Relaxed structures from a DFT study of Sn substituting for Si at the (112)[1-10] symmetric tilt grain boundary in C11b MoSi2

They can include metastable forms and reference structures, such as a clean host or a free molecule. Learned potentials proposed many of the starting structures, and made any amorphous part.

A periodic cell (Mo27Si53Sn), relaxed in r2SCAN:
81
Lattice="9.6053 0 0 0 9.6053 0 4.8027 4.8027 11.7272" pbc="T T T"
Si 1.656 7.949 1.25
Si 7.946 7.949 1.25
Si 4.801 1.6 1.29
Si 1.656 1.659 1.25
Si 7.946 1.659 1.25
Si 1.597 4.804 1.29
Si 4.801 4.804 1.287
Si 8.005 4.804 1.29
Si 4.801 8.008 1.29
Si 3.211 3.213 2.628
Si 6.391 3.214 2.628
Si 9.604 3.205 2.631
Si 3.211 6.394 2.628
Si 6.391 6.394 2.628
Si 9.604 6.402 2.631
Si 3.203 9.606 2.631
Si 6.4 9.606 2.631
Sn 9.604 9.606 2.579
Mo 4.801 1.603 3.911
Mo 7.962 1.643 3.95
Mo 4.801 4.804 3.914
Mo 8.001 4.804 3.911
Mo 11.206 4.804 3.911
Mo 4.801 8.004 3.911
Mo 1.64 1.643 3.95
Mo 1.64 7.965 3.95
Mo 7.962 7.965 3.95
Si 3.206 3.209 5.21
Si 6.395 3.21 5.21
Si 9.603 3.21 5.209
Si 3.206 6.399 5.21
Si 6.395 6.399 5.21
Si 9.604 6.398 5.209
Si 3.207 9.607 5.209
Si 6.395 9.607 5.209
Si 9.603 9.606 5.252
Si 4.801 4.804 6.536
Si 8.002 4.804 6.535
Si 11.206 4.804 6.535
Si 4.801 8.004 6.535
Si 7.995 7.998 6.538
Si 11.212 7.998 6.538
Si 4.801 11.209 6.535
Si 7.995 11.215 6.538
Si 11.212 11.215 6.538
Mo 6.402 3.204 7.821
Mo 9.604 3.205 7.824
Mo 12.806 3.203 7.821
Mo 6.401 6.404 7.822
Mo 9.604 6.403 7.824
Mo 12.806 6.404 7.822
Mo 6.4 9.606 7.824
Mo 9.604 9.606 7.818
Mo 12.808 9.607 7.824
Si 4.801 4.804 9.097
Si 8.004 4.804 9.107
Si 11.202 4.804 9.107
Si 4.801 8.008 9.107
Si 8.002 8.005 9.104
Si 11.205 8.005 9.104
Si 4.801 11.206 9.107
Si 8.002 11.208 9.104
Si 11.205 11.208 9.104
Si 6.401 6.404 10.425
Si 9.604 6.406 10.434
Si 12.806 6.404 10.425
Si 6.403 9.606 10.434
Si 9.604 9.606 10.426
Si 12.805 9.606 10.434
Si 6.402 12.809 10.425
Si 9.604 12.807 10.434
Si 12.806 12.809 10.425
Mo 4.801 4.804 11.65
Mo 8.008 4.804 11.725
Mo 11.199 4.804 11.725
Mo 4.801 8.011 11.725
Mo 8.011 8.014 11.72
Mo 11.196 8.014 11.72
Mo 4.801 11.202 11.725
Mo 8.011 11.199 11.72
Mo 11.196 11.199 11.72

A periodic cell (Mo56Si111Sn), relaxed in r2SCAN with the first 20 atoms held:
168
Lattice="9.056 0 0 4.528 9.0347 0 0 0 28.2001" pbc="T T T"
Mo 1.132 0.516 0
Mo 5.66 0.516 0
Mo 5.66 5.033 0
Mo 10.188 5.033 0
Si 3.396 4.014 1.13
Si 7.924 4.014 1.13
Si 7.924 8.532 1.13
Si 12.452 8.532 1.13
Si 5.66 2.734 1.343
Si 10.188 2.734 1.343
Si 5.66 7.251 1.343
Si 10.188 7.251 1.343
Si 5.66 2.734 26.857
Si 10.188 2.734 26.857
Si 5.66 7.251 26.857
Si 10.188 7.251 26.857
Si 3.396 4.014 27.07
Si 7.924 4.014 27.07
Si 7.924 8.532 27.07
Si 12.452 8.532 27.07
Mo 3.395 1.693 2.2
Mo 7.923 1.693 2.2
Mo 3.395 6.21 2.199
Mo 7.923 6.21 2.199
Si 1.131 0.559 2.744
Si 5.659 0.558 2.742
Si 5.659 5.076 2.743
Si 10.187 5.075 2.743
Si 3.394 3.956 3.553
Si 7.923 3.956 3.553
Si 7.922 8.475 3.554
Si 12.451 8.475 3.554
Mo 5.659 2.821 4.086
Mo 10.187 2.821 4.089
Mo 5.659 7.338 4.086
Mo 10.187 7.339 4.087
Si 3.394 1.702 4.74
Si 7.923 1.702 4.74
Si 3.394 6.219 4.738
Si 7.923 6.219 4.737
Si 1.13 0.554 5.414
Si 5.658 0.551 5.405
Si 5.658 5.069 5.405
Si 10.186 5.069 5.406
Mo 3.394 3.953 6.084
Mo 7.922 3.953 6.084
Mo 7.92 8.474 6.083
Mo 12.451 8.474 6.083
Si 5.658 2.831 6.692
Si 10.186 2.835 6.702
Si 5.658 7.354 6.684
Si 10.186 7.352 6.696
Si 3.393 1.684 7.39
Si 7.922 1.684 7.39
Si 3.391 6.206 7.387
Si 7.924 6.206 7.387
Mo 1.129 0.569 8.028
Mo 5.658 0.565 8.003
Mo 5.657 5.08 7.999
Mo 10.185 5.083 8.002
Si 3.393 3.969 8.681
Si 7.922 3.969 8.681
Si 7.921 8.492 8.693
Si 12.449 8.492 8.693
Si 5.657 2.819 9.344
Si 5.657 7.332 9.271
Si 10.185 7.332 9.343
Si 10.185 2.806 9.358
Mo 3.393 1.699 10.013
Mo 7.921 1.699 10.013
Mo 3.393 6.221 9.993
Mo 7.922 6.221 9.993
Si 5.657 0.551 10.528
Si 5.657 5.091 10.545
Si 10.185 5.076 10.534
Si 1.129 0.576 10.66
Si 3.389 3.964 11.335
Si 7.924 3.964 11.335
Si 7.901 8.491 11.359
Si 12.469 8.491 11.36
Mo 5.657 7.266 11.835
Mo 5.657 2.825 11.872
Mo 10.185 2.87 11.899
Mo 10.185 7.338 11.885
Si 3.433 1.769 12.695
Si 7.881 1.769 12.695
Si 3.341 6.272 12.712
Si 7.973 6.271 12.712
Si 5.657 0.505 12.949
Si 5.656 4.999 12.962
Si 10.184 5.03 12.971
Sn 1.129 1.188 14.1
Mo 3.393 4.008 14.1
Mo 7.919 4.008 14.1
Si 5.657 7.628 14.1
Mo 8.045 8.466 14.099
Mo 12.324 8.466 14.1
Si 5.656 4.999 15.238
Si 10.184 5.029 15.229
Si 5.656 0.505 15.251
Si 3.432 1.769 15.505
Si 7.88 1.769 15.505
Si 3.34 6.271 15.488
Si 7.972 6.271 15.488
Mo 5.656 2.824 16.328
Mo 10.184 2.869 16.301
Mo 10.184 7.337 16.315
Mo 5.655 7.266 16.364
Si 7.899 8.49 16.841
Si 12.468 8.49 16.841
Si 3.389 3.963 16.865
Si 7.923 3.963 16.865
Si 1.128 0.575 17.54
Si 5.656 0.55 17.672
Si 5.656 5.09 17.655
Si 10.184 5.075 17.666
Mo 3.392 1.698 18.187
Mo 7.921 1.698 18.187
Mo 3.392 6.22 18.207
Mo 7.921 6.22 18.207
Si 10.184 2.805 18.842
Si 5.657 2.817 18.857
Si 5.657 7.332 18.928
Si 10.184 7.331 18.858
Si 3.392 3.968 19.519
Si 7.922 3.968 19.518
Si 7.921 8.491 19.507
Si 12.449 8.491 19.507
Mo 1.129 0.568 20.172
Mo 5.657 0.564 20.197
Mo 5.657 5.079 20.201
Mo 10.185 5.082 20.198
Si 3.392 1.683 20.81
Si 7.922 1.683 20.81
Si 3.391 6.205 20.814
Si 7.923 6.205 20.813
Si 5.658 2.83 21.508
Si 10.186 2.834 21.498
Si 5.658 7.353 21.515
Si 10.186 7.351 21.504
Mo 3.394 3.952 22.116
Mo 7.922 3.953 22.116
Mo 7.92 8.473 22.117
Mo 12.451 8.473 22.117
Si 1.13 0.553 22.786
Si 5.658 0.551 22.795
Si 5.658 5.068 22.795
Si 10.186 5.068 22.794
Si 3.394 1.701 23.46
Si 7.923 1.702 23.46
Si 3.394 6.218 23.462
Si 7.923 6.219 23.462
Mo 5.659 2.821 24.114
Mo 10.187 2.82 24.111
Mo 5.659 7.338 24.114
Mo 10.187 7.338 24.113
Si 3.395 3.955 24.647
Si 7.923 3.955 24.647
Si 7.923 8.474 24.646
Si 12.451 8.474 24.646
Si 1.131 0.559 25.455
Si 5.66 0.558 25.458
Si 5.659 5.076 25.457
Si 10.187 5.075 25.457
Mo 3.395 1.693 26
Mo 7.924 1.693 26
Mo 3.395 6.21 26.001
Mo 7.924 6.21 26.001

A periodic cell (Mo56Si111Sn), relaxed in r2SCAN with the first 20 atoms held:
168
Lattice="9.056 0 0 4.528 9.0347 0 0 0 28.2001" pbc="T T T"
Mo 1.132 0.516 0
Mo 5.66 0.516 0
Mo 5.66 5.033 0
Mo 10.188 5.033 0
Si 3.396 4.014 1.13
Si 7.924 4.014 1.13
Si 7.924 8.532 1.13
Si 12.452 8.532 1.13
Si 5.66 2.734 1.343
Si 10.188 2.734 1.343
Si 5.66 7.251 1.343
Si 10.188 7.251 1.343
Si 5.66 2.734 26.857
Si 10.188 2.734 26.857
Si 5.66 7.251 26.857
Si 10.188 7.251 26.857
Si 3.396 4.014 27.07
Si 7.924 4.014 27.07
Si 7.924 8.532 27.07
Si 12.452 8.532 27.07
Mo 3.396 1.692 2.196
Mo 7.924 1.693 2.196
Mo 3.396 6.21 2.196
Mo 7.924 6.21 2.196
Si 1.132 0.557 2.739
Si 5.66 0.557 2.739
Si 5.66 5.075 2.739
Si 10.188 5.075 2.739
Si 3.396 3.955 3.549
Si 7.924 3.955 3.549
Si 7.924 8.472 3.549
Si 12.452 8.473 3.55
Mo 5.66 2.819 4.082
Mo 10.188 2.819 4.082
Mo 5.66 7.337 4.082
Mo 10.188 7.337 4.082
Si 3.396 1.7 4.733
Si 7.923 1.699 4.734
Si 3.396 6.217 4.734
Si 7.923 6.217 4.734
Si 1.132 0.549 5.401
Si 5.659 0.549 5.401
Si 5.66 5.067 5.4
Si 10.187 5.067 5.4
Mo 3.395 3.952 6.074
Mo 7.923 3.951 6.075
Mo 7.923 8.468 6.075
Mo 12.451 8.469 6.076
Si 5.659 2.83 6.689
Si 10.187 2.83 6.689
Si 5.659 7.348 6.691
Si 10.187 7.348 6.691
Si 3.395 1.683 7.379
Si 7.923 1.682 7.384
Si 3.395 6.2 7.384
Si 7.923 6.2 7.382
Mo 1.131 0.559 7.997
Mo 5.659 0.559 7.997
Mo 5.66 5.081 7.996
Mo 10.187 5.081 7.996
Si 3.395 3.964 8.664
Si 7.923 3.962 8.668
Si 7.923 8.479 8.667
Si 12.451 8.484 8.671
Si 5.668 2.817 9.333
Si 10.178 2.817 9.333
Si 5.656 7.332 9.342
Si 10.19 7.332 9.342
Mo 3.395 1.7 9.96
Mo 7.923 1.686 9.983
Mo 3.395 6.21 9.996
Mo 7.923 6.21 9.99
Si 1.145 0.564 10.538
Si 5.645 0.564 10.538
Si 5.665 5.078 10.533
Si 10.181 5.078 10.533
Si 3.395 3.986 11.308
Si 7.923 3.97 11.325
Si 7.923 8.415 11.318
Si 12.451 8.461 11.315
Mo 5.715 2.842 11.866
Mo 10.13 2.842 11.867
Mo 5.653 7.33 11.888
Mo 10.192 7.33 11.888
Sn 3.395 1.738 12.828
Si 7.923 1.81 12.755
Si 3.395 6.297 12.772
Si 7.923 6.288 12.771
Si 0.984 0.467 12.968
Si 5.806 0.467 12.967
Si 5.656 5.017 12.971
Si 10.189 5.017 12.971
Mo 7.922 4 14.111
Mo 12.45 8.512 14.114
Mo 3.394 4.073 14.174
Mo 7.921 8.435 14.18
Si 1.169 0.494 15.232
Si 5.619 0.494 15.232
Si 5.658 5.022 15.243
Si 10.186 5.022 15.243
Si 7.922 1.776 15.466
Si 3.395 6.309 15.474
Si 7.922 6.272 15.479
Si 3.394 1.779 15.578
Mo 5.656 2.823 16.323
Mo 10.189 2.823 16.323
Mo 5.658 7.341 16.326
Mo 10.186 7.341 16.326
Si 3.394 3.977 16.876
Si 7.922 3.955 16.862
Si 7.922 8.463 16.879
Si 12.45 8.477 16.857
Si 1.122 0.557 17.671
Si 5.667 0.557 17.67
Si 5.66 5.078 17.672
Si 10.185 5.078 17.672
Mo 3.395 1.696 18.219
Mo 7.923 1.695 18.206
Mo 3.395 6.215 18.218
Mo 7.923 6.21 18.211
Si 5.659 2.815 18.861
Si 10.186 2.815 18.861
Si 5.658 7.332 18.864
Si 10.187 7.332 18.863
Si 3.395 3.966 19.531
Si 7.923 3.963 19.527
Si 7.923 8.482 19.53
Si 12.451 8.483 19.526
Mo 1.131 0.563 20.204
Mo 5.659 0.563 20.204
Mo 5.66 5.08 20.204
Mo 10.186 5.08 20.204
Si 3.395 1.683 20.825
Si 7.923 1.683 20.817
Si 3.395 6.202 20.819
Si 7.923 6.2 20.819
Si 5.659 2.832 21.51
Si 10.187 2.832 21.51
Si 5.659 7.349 21.51
Si 10.187 7.349 21.51
Mo 3.395 3.953 22.126
Mo 7.923 3.952 22.124
Mo 7.923 8.47 22.125
Mo 12.451 8.47 22.124
Si 1.131 0.55 22.8
Si 5.66 0.55 22.8
Si 5.659 5.068 22.8
Si 10.187 5.068 22.8
Si 3.395 1.701 23.467
Si 7.923 1.701 23.465
Si 3.395 6.218 23.466
Si 7.923 6.218 23.466
Mo 5.66 2.82 24.119
Mo 10.187 2.82 24.119
Mo 5.66 7.337 24.119
Mo 10.187 7.337 24.119
Si 3.396 3.956 24.651
Si 7.924 3.956 24.65
Si 7.924 8.473 24.651
Si 12.452 8.473 24.65
Si 1.132 0.558 25.461
Si 5.66 0.558 25.461
Si 5.66 5.075 25.461
Si 10.188 5.075 25.461
Mo 3.396 1.693 26.005
Mo 7.924 1.693 26.004
Mo 3.396 6.21 26.005
Mo 7.924 6.21 26.004

A periodic cell (Mo56Si111Sn), relaxed in r2SCAN with the first 20 atoms held:
168
Lattice="9.056 0 0 4.528 9.0347 0 0 0 28.2001" pbc="T T T"
Mo 1.132 0.516 0
Mo 5.66 0.516 0
Mo 5.66 5.033 0
Mo 10.188 5.033 0
Si 3.396 4.014 1.13
Si 7.924 4.014 1.13
Si 7.924 8.532 1.13
Si 12.452 8.532 1.13
Si 5.66 2.734 1.343
Si 10.188 2.734 1.343
Si 5.66 7.251 1.343
Si 10.188 7.251 1.343
Si 5.66 2.734 26.857
Si 10.188 2.734 26.857
Si 5.66 7.251 26.857
Si 10.188 7.251 26.857
Si 3.396 4.014 27.07
Si 7.924 4.014 27.07
Si 7.924 8.532 27.07
Si 12.452 8.532 27.07
Mo 3.396 1.692 2.196
Mo 7.924 1.693 2.197
Mo 3.396 6.21 2.195
Mo 7.924 6.21 2.197
Si 1.132 0.558 2.741
Si 5.66 0.558 2.741
Si 5.66 5.075 2.74
Si 10.188 5.075 2.741
Si 3.396 3.955 3.546
Si 7.923 3.955 3.551
Si 7.924 8.473 3.55
Si 12.451 8.474 3.55
Mo 5.659 2.82 4.084
Mo 10.188 2.82 4.084
Mo 5.66 7.337 4.084
Mo 10.187 7.337 4.084
Si 3.396 1.7 4.735
Si 7.923 1.7 4.737
Si 3.396 6.218 4.734
Si 7.923 6.216 4.735
Si 1.13 0.551 5.404
Si 5.66 0.551 5.404
Si 5.66 5.067 5.402
Si 10.186 5.067 5.402
Mo 3.395 3.953 6.071
Mo 7.923 3.951 6.079
Mo 7.923 8.467 6.077
Mo 12.451 8.471 6.073
Si 5.662 2.83 6.696
Si 10.184 2.83 6.696
Si 5.66 7.349 6.693
Si 10.186 7.349 6.693
Si 3.395 1.674 7.381
Si 7.923 1.682 7.391
Si 3.395 6.213 7.383
Si 7.923 6.2 7.383
Mo 1.133 0.563 8
Mo 5.657 0.563 8
Mo 5.662 5.079 8.002
Mo 10.184 5.079 8.002
Si 3.395 3.96 8.612
Si 7.923 3.957 8.674
Si 7.923 8.475 8.677
Si 12.451 8.492 8.672
Si 5.651 7.345 9.343
Si 10.195 7.345 9.343
Si 5.659 2.808 9.363
Si 10.187 2.808 9.363
Mo 3.395 1.639 9.977
Mo 7.923 1.689 9.996
Mo 7.923 6.217 9.995
Mo 3.395 6.27 9.958
Si 1.128 0.553 10.547
Si 5.662 0.553 10.547
Si 5.725 5.108 10.528
Si 10.12 5.108 10.528
Si 7.923 3.944 11.347
Si 7.923 8.467 11.35
Si 12.451 8.469 11.341
Sn 3.395 3.991 11.373
Mo 5.726 2.784 11.928
Mo 10.12 2.784 11.928
Mo 5.661 7.332 11.902
Mo 10.184 7.332 11.902
Si 3.395 1.732 12.839
Si 7.923 1.767 12.783
Si 3.395 6.348 12.842
Si 7.923 6.304 12.773
Si 1.116 0.483 12.982
Si 5.673 0.483 12.982
Si 5.695 5.01 12.982
Si 10.15 5.01 12.982
Mo 7.922 3.999 14.119
Mo 7.922 8.507 14.12
Mo 12.45 8.521 14.128
Mo 3.393 3.994 14.195
Si 1.131 0.502 15.248
Si 5.657 0.502 15.247
Si 5.653 5.018 15.246
Si 10.191 5.018 15.246
Si 3.395 1.771 15.488
Si 7.923 1.784 15.466
Si 3.395 6.297 15.485
Si 7.923 6.291 15.468
Mo 5.658 2.822 16.324
Mo 10.187 2.822 16.324
Mo 5.659 7.341 16.32
Mo 10.187 7.341 16.32
Si 3.395 3.958 16.878
Si 7.923 3.957 16.862
Si 7.923 8.471 16.866
Si 12.451 8.476 16.867
Si 1.13 0.558 17.674
Si 5.66 0.558 17.674
Si 5.66 5.076 17.673
Si 10.185 5.076 17.673
Mo 3.395 1.694 18.208
Mo 7.923 1.695 18.208
Mo 3.395 6.214 18.213
Mo 7.923 6.212 18.207
Si 5.66 2.814 18.861
Si 10.186 2.814 18.861
Si 5.659 7.332 18.86
Si 10.187 7.332 18.86
Si 3.395 3.965 19.529
Si 7.923 3.965 19.525
Si 7.923 8.481 19.526
Si 12.451 8.482 19.527
Mo 1.132 0.562 20.203
Mo 5.659 0.562 20.203
Mo 5.659 5.08 20.203
Mo 10.187 5.08 20.203
Si 3.395 1.683 20.818
Si 7.923 1.683 20.816
Si 3.395 6.201 20.818
Si 7.923 6.2 20.816
Si 5.659 2.831 21.509
Si 10.187 2.831 21.509
Si 5.659 7.349 21.509
Si 10.187 7.349 21.509
Mo 3.395 3.952 22.123
Mo 7.923 3.952 22.123
Mo 7.923 8.47 22.123
Mo 12.451 8.47 22.123
Si 1.131 0.55 22.799
Si 5.66 0.55 22.799
Si 5.66 5.067 22.799
Si 10.187 5.067 22.799
Si 3.396 1.7 23.465
Si 7.923 1.7 23.465
Si 3.396 6.218 23.465
Si 7.923 6.218 23.465
Mo 5.66 2.82 24.117
Mo 10.188 2.82 24.117
Mo 5.66 7.337 24.117
Mo 10.188 7.337 24.117
Si 3.396 3.955 24.65
Si 7.924 3.955 24.65
Si 7.924 8.473 24.65
Si 12.452 8.473 24.65
Si 1.132 0.557 25.46
Si 5.66 0.557 25.46
Si 5.66 5.075 25.46
Si 10.188 5.075 25.46
Mo 3.396 1.692 26.003
Mo 7.924 1.692 26.003
Mo 3.396 6.21 26.004
Mo 7.924 6.21 26.004

A periodic cell (Mo56Si111Sn), relaxed in r2SCAN with the first 20 atoms held:
168
Lattice="9.056 0 0 4.528 9.0347 0 0 0 28.2001" pbc="T T T"
Mo 1.132 0.516 0
Mo 5.66 0.516 0
Mo 5.66 5.033 0
Mo 10.188 5.033 0
Si 3.396 4.014 1.13
Si 7.924 4.014 1.13
Si 7.924 8.532 1.13
Si 12.452 8.532 1.13
Si 5.66 2.734 1.343
Si 10.188 2.734 1.343
Si 5.66 7.251 1.343
Si 10.188 7.251 1.343
Si 5.66 2.734 26.857
Si 10.188 2.734 26.857
Si 5.66 7.251 26.857
Si 10.188 7.251 26.857
Si 3.396 4.014 27.07
Si 7.924 4.014 27.07
Si 7.924 8.532 27.07
Si 12.452 8.532 27.07
Mo 3.396 1.693 2.195
Mo 7.923 1.693 2.195
Mo 3.396 6.21 2.196
Mo 7.923 6.21 2.196
Si 1.132 0.557 2.736
Si 5.66 0.557 2.741
Si 5.66 5.074 2.739
Si 10.188 5.076 2.74
Si 3.395 3.957 3.55
Si 7.923 3.957 3.55
Si 7.924 8.473 3.55
Si 12.451 8.473 3.55
Mo 5.659 2.82 4.082
Mo 10.187 2.822 4.076
Mo 5.66 7.337 4.079
Mo 10.188 7.337 4.082
Si 3.396 1.701 4.734
Si 7.923 1.701 4.734
Si 3.395 6.218 4.736
Si 7.924 6.218 4.736
Si 5.659 0.549 5.403
Si 1.131 0.553 5.386
Si 5.659 5.067 5.401
Si 10.187 5.069 5.403
Mo 3.396 3.956 6.077
Mo 7.922 3.957 6.077
Mo 7.927 8.467 6.076
Mo 12.447 8.467 6.076
Si 5.659 2.826 6.689
Si 10.187 2.833 6.683
Si 5.659 7.346 6.679
Si 10.187 7.352 6.696
Si 3.398 1.689 7.383
Si 7.92 1.689 7.383
Si 3.392 6.202 7.388
Si 7.926 6.202 7.388
Mo 1.131 0.566 7.929
Mo 5.659 0.557 8
Mo 5.659 5.075 7.999
Mo 10.187 5.082 8.008
Si 3.401 3.968 8.678
Si 7.916 3.968 8.678
Si 7.927 8.485 8.677
Si 12.447 8.485 8.677
Si 5.659 2.827 9.347
Si 10.186 2.868 9.337
Si 5.659 7.245 9.309
Si 10.187 7.331 9.354
Mo 3.45 1.731 9.988
Mo 7.867 1.731 9.988
Mo 3.391 6.209 10.011
Mo 7.925 6.209 10.011
Si 5.658 0.564 10.543
Sn 1.13 0.522 10.563
Si 5.658 5.064 10.558
Si 10.187 5.081 10.558
Si 3.397 3.96 11.357
Si 7.919 3.96 11.357
Si 7.986 8.437 11.389
Si 12.386 8.437 11.389
Mo 5.658 2.818 11.907
Mo 10.186 2.869 11.939
Mo 10.186 7.331 11.914
Mo 5.658 7.282 11.951
Si 3.387 1.781 12.765
Si 7.929 1.781 12.765
Si 3.401 6.28 12.786
Si 7.916 6.281 12.786
Si 5.658 0.502 12.984
Si 5.658 4.993 12.993
Si 10.186 5.033 12.994
Si 1.13 0.469 13.097
Mo 3.393 3.994 14.122
Mo 7.922 3.994 14.122
Mo 7.926 8.509 14.122
Mo 12.445 8.509 14.122
Si 5.658 0.496 15.245
Si 1.13 0.505 15.315
Si 5.658 5.014 15.252
Si 10.186 5.012 15.252
Si 3.401 1.778 15.462
Si 7.916 1.778 15.462
Si 3.393 6.292 15.466
Si 7.923 6.292 15.466
Mo 5.658 2.818 16.321
Mo 10.186 2.82 16.328
Mo 5.658 7.333 16.329
Mo 10.186 7.336 16.321
Si 3.394 3.954 16.864
Si 7.922 3.954 16.864
Si 7.923 8.469 16.868
Si 12.449 8.469 16.868
Si 1.13 0.553 17.702
Si 5.658 0.556 17.672
Si 5.658 5.071 17.676
Si 10.186 5.074 17.675
Mo 3.395 1.692 18.21
Mo 7.922 1.692 18.21
Mo 3.395 6.209 18.209
Mo 7.922 6.209 18.209
Si 5.659 2.81 18.861
Si 10.187 2.814 18.865
Si 5.659 7.324 18.867
Si 10.187 7.329 18.861
Si 3.395 3.962 19.527
Si 7.922 3.962 19.527
Si 7.924 8.479 19.529
Si 12.45 8.479 19.529
Mo 1.131 0.56 20.209
Mo 5.659 0.559 20.203
Mo 5.659 5.076 20.204
Mo 10.187 5.077 20.204
Si 3.396 1.681 20.819
Si 7.922 1.681 20.819
Si 3.395 6.198 20.818
Si 7.923 6.198 20.818
Si 5.659 2.828 21.51
Si 10.187 2.829 21.512
Si 5.659 7.346 21.512
Si 10.187 7.346 21.51
Mo 3.395 3.95 22.123
Mo 7.923 3.95 22.123
Mo 7.923 8.467 22.124
Mo 12.451 8.467 22.124
Si 1.131 0.548 22.804
Si 5.659 0.548 22.8
Si 5.659 5.065 22.801
Si 10.187 5.065 22.801
Si 3.396 1.699 23.466
Si 7.923 1.699 23.466
Si 3.395 6.216 23.466
Si 7.923 6.216 23.466
Mo 5.659 2.818 24.118
Mo 10.187 2.818 24.118
Mo 5.66 7.335 24.118
Mo 10.188 7.335 24.118
Si 3.396 3.954 24.65
Si 7.923 3.954 24.65
Si 7.924 8.472 24.651
Si 12.451 8.472 24.651
Si 1.132 0.557 25.462
Si 5.66 0.556 25.461
Si 5.66 5.074 25.462
Si 10.188 5.074 25.462
Mo 3.396 1.692 26.004
Mo 7.924 1.692 26.004
Mo 3.396 6.209 26.004
Mo 7.924 6.209 26.004

A slab (Mo56Si111Sn), relaxed in r2SCAN with the first 20 atoms held:
168
Lattice="9.056 0 0 4.528 9.0347 0 0 0 40.27" pbc="T T F"
Si 5.659 2.78 17.809
Si 10.187 2.78 17.809
Si 5.659 7.297 17.809
Si 10.187 7.297 17.809
Si 3.395 4.061 18.023
Si 7.923 4.061 18.023
Si 7.923 8.578 18.023
Si 12.451 8.578 18.023
Mo 1.131 0.563 19.155
Mo 5.659 0.563 19.155
Mo 5.659 5.081 19.155
Mo 10.187 5.081 19.155
Si 3.395 4.065 20.284
Si 7.923 4.065 20.284
Si 7.923 8.582 20.284
Si 12.451 8.582 20.284
Si 5.659 2.782 20.499
Si 10.187 2.782 20.499
Si 5.659 7.3 20.499
Si 10.187 7.3 20.499
Si 3.394 2.139 6.499
Si 7.922 2.139 6.499
Si 3.394 6.656 6.499
Si 7.922 6.656 6.499
Mo 5.659 2.809 7.292
Mo 10.187 2.809 7.292
Mo 5.659 7.327 7.292
Mo 10.187 7.327 7.292
Si 3.395 3.994 7.931
Si 7.923 3.994 7.931
Si 7.923 8.511 7.931
Si 12.451 8.511 7.931
Si 1.131 0.598 8.425
Si 5.659 0.598 8.425
Si 5.659 5.115 8.425
Si 10.187 5.115 8.425
Mo 3.395 1.732 9.191
Mo 7.923 1.732 9.191
Mo 3.395 6.249 9.191
Mo 7.923 6.249 9.191
Si 5.659 2.846 9.805
Si 10.187 2.846 9.805
Si 5.659 7.364 9.805
Si 10.187 7.364 9.805
Si 3.395 3.994 10.471
Si 7.923 3.994 10.471
Si 7.923 8.511 10.471
Si 12.451 8.511 10.471
Mo 1.131 0.601 11.131
Mo 5.659 0.601 11.131
Mo 5.659 5.119 11.131
Mo 10.187 5.119 11.131
Si 3.395 1.725 11.763
Si 7.923 1.725 11.763
Si 3.395 6.242 11.763
Si 7.923 6.242 11.763
Si 5.659 2.868 12.448
Si 10.187 2.868 12.448
Si 5.659 7.385 12.448
Si 10.187 7.385 12.448
Mo 3.395 3.997 13.074
Mo 7.923 3.997 13.074
Mo 7.923 8.514 13.074
Mo 12.451 8.514 13.074
Si 1.131 0.598 13.729
Si 5.659 0.598 13.729
Si 5.659 5.115 13.729
Si 10.187 5.115 13.729
Si 3.395 1.743 14.412
Si 7.923 1.743 14.412
Si 3.395 6.261 14.412
Si 7.923 6.261 14.412
Mo 5.659 2.867 15.064
Mo 10.187 2.867 15.064
Mo 5.659 7.384 15.064
Mo 10.187 7.384 15.064
Si 3.395 4.001 15.598
Si 7.923 4.001 15.598
Si 7.923 8.519 15.598
Si 12.451 8.519 15.598
Si 1.131 0.605 16.402
Si 5.659 0.605 16.402
Si 5.659 5.122 16.402
Si 10.187 5.122 16.402
Mo 3.395 1.738 16.955
Mo 7.923 1.738 16.955
Mo 3.395 6.256 16.955
Mo 7.923 6.256 16.955
Mo 3.395 1.741 21.354
Mo 7.923 1.741 21.354
Mo 3.395 6.259 21.354
Mo 7.923 6.259 21.354
Si 1.131 0.607 21.903
Si 5.659 0.607 21.903
Si 5.659 5.124 21.903
Si 10.187 5.124 21.903
Si 3.395 4.004 22.709
Si 7.923 4.004 22.709
Si 7.923 8.521 22.709
Si 12.451 8.521 22.709
Mo 5.659 2.869 23.244
Mo 10.187 2.869 23.244
Mo 5.659 7.386 23.244
Mo 10.187 7.386 23.244
Si 3.394 1.748 23.896
Si 7.923 1.748 23.896
Si 3.395 6.266 23.897
Si 7.923 6.266 23.897
Si 1.131 0.6 24.574
Si 5.659 0.6 24.572
Si 5.659 5.118 24.573
Si 10.187 5.118 24.573
Mo 3.394 4.002 25.237
Mo 7.923 4.002 25.237
Mo 7.923 8.519 25.238
Mo 12.451 8.519 25.238
Si 5.659 2.878 25.859
Si 10.186 2.878 25.86
Si 5.659 7.396 25.862
Si 10.187 7.395 25.859
Si 3.394 1.731 26.545
Si 7.923 1.731 26.545
Si 3.395 6.248 26.546
Si 7.922 6.248 26.546
Mo 1.131 0.611 27.177
Mo 5.659 0.611 27.173
Mo 5.659 5.129 27.174
Mo 10.187 5.129 27.174
Si 3.394 4.003 27.837
Si 7.923 4.003 27.837
Si 7.921 8.52 27.839
Si 12.452 8.52 27.839
Si 5.659 2.856 28.497
Si 10.187 2.855 28.502
Si 5.659 7.375 28.513
Si 10.187 7.373 28.5
Mo 3.394 1.735 29.135
Mo 7.924 1.735 29.135
Mo 3.395 6.251 29.138
Mo 7.923 6.251 29.138
Si 1.131 0.609 29.803
Si 5.659 0.608 29.783
Si 5.659 5.126 29.787
Si 10.187 5.124 29.79
Si 3.394 3.982 30.465
Si 7.923 3.982 30.465
Si 7.923 8.498 30.469
Si 12.451 8.498 30.469
Mo 5.659 2.867 31.066
Mo 10.187 2.863 31.076
Mo 5.659 7.382 31.082
Mo 10.187 7.378 31.067
Si 3.384 1.729 31.841
Si 7.932 1.729 31.841
Si 3.399 6.256 31.849
Si 7.919 6.256 31.849
Si 5.659 0.613 32.31
Si 5.659 5.117 32.323
Si 10.187 5.125 32.33
Si 1.131 0.573 32.372
Mo 3.395 3.94 32.974
Mo 7.923 3.94 32.974
Mo 7.964 8.478 32.974
Mo 12.409 8.478 32.974
Si 5.659 3.258 33.757
Si 10.186 3.258 33.756
Si 10.186 7.811 33.766
Sn 5.658 7.675 34.215
